Relaxed surfaces of GaInRh2 (Fm-3m)

Miller indices refer to the conventional cell with roughly a = 6.2 Å. A slab's termination, or an adsorbate's site, needn't be the most stable one. Unless it was free, the lattice is the bulk crystal's, which may come from another functional.

A (110) slab (4 Ga, 4 In and 8 Rh atoms), relaxed in RPBE:
16
Lattice="4.4815 0 0 0 6.3378 0 0 0 21.0623" pbc="T T F"
In 0 3.169 6.85
Ga 0 0 7.182
Rh 2.241 1.576 7.307
Rh 2.241 4.762 7.307
Rh 0 1.604 9.426
Ga 2.241 3.169 9.372
Rh 0 4.733 9.426
In 2.241 0 9.452
Rh 2.241 1.565 11.636
In 0 3.169 11.611
Rh 2.241 4.773 11.636
Ga 0 0 11.69
Rh 0 1.593 13.755
Rh 0 4.745 13.755
Ga 2.241 3.169 13.88
In 2.241 0 14.213

A (110) slab with H added as an adsorbate (8 Ga, 1 H, 8 In and 16 Rh atoms), relaxed in RPBE with the first 16 atoms held:
33
Lattice="4.4815 6.3378 0 -4.4815 6.3378 0 0 0 21.0623" pbc="T T F"
In 0 3.169 5.6
In 0 9.507 5.6
Ga 0 0 5.932
Ga 0 6.338 5.932
Rh -2.241 4.762 6.057
Rh 2.241 4.762 6.057
Rh -2.241 7.914 6.057
Rh 2.241 7.914 6.057
Ga -2.241 3.169 8.122
Ga 2.241 3.169 8.122
Rh 0 1.604 8.176
Rh 0 4.733 8.176
In -2.241 6.338 8.202
In 2.241 6.338 8.202
Rh 0 7.942 8.176
Rh 0 11.071 8.176
Ga 0.001 0.02 10.44
In 0.001 3.169 10.372
Rh -2.229 4.779 10.39
Rh 2.233 4.778 10.39
Ga 0.001 6.318 10.44
Rh -2.249 7.898 10.39
Rh 2.252 7.897 10.39
In 0.002 9.507 10.356
Rh 0.002 7.888 12.485
Rh 0.002 11.126 12.485
Rh 0.002 1.685 12.598
Rh 0.002 4.653 12.598
Ga -2.162 9.507 12.595
Ga 2.169 9.507 12.595
In -2.239 6.338 13.026
In 2.243 6.337 13.026
H 0.018 3.169 13.623

A (110) slab with H added as an adsorbate (8 Ga, 1 H, 8 In and 16 Rh atoms), relaxed in RPBE with the first 16 atoms held:
33
Lattice="4.4815 6.3378 0 -4.4815 6.3378 0 0 0 21.0623" pbc="T T F"
In 0 3.169 5.6
In 0 9.507 5.6
Ga 0 0 5.932
Ga 0 6.338 5.932
Rh -2.241 4.762 6.057
Rh 2.241 4.762 6.057
Rh -2.241 7.914 6.057
Rh 2.241 7.914 6.057
Ga -2.241 3.169 8.122
Ga 2.241 3.169 8.122
Rh 0 1.604 8.176
Rh 0 4.733 8.176
In -2.241 6.338 8.202
In 2.241 6.338 8.202
Rh 0 7.942 8.176
Rh 0 11.071 8.176
In 0 3.187 10.373
Rh -2.244 4.776 10.393
Rh 2.244 4.776 10.393
Ga 0 6.348 10.439
Rh -2.278 7.905 10.378
Rh 2.278 7.905 10.378
In 0 9.5 10.359
Ga 0 12.669 10.437
Rh 0 4.788 12.509
Rh 0 7.926 12.484
Rh 0 11.085 12.5
Rh 0 1.662 12.616
Ga -2.238 9.505 12.642
Ga 2.238 9.505 12.642
In -2.256 6.37 12.986
In 2.256 6.37 12.986
H 0 1.843 14.201
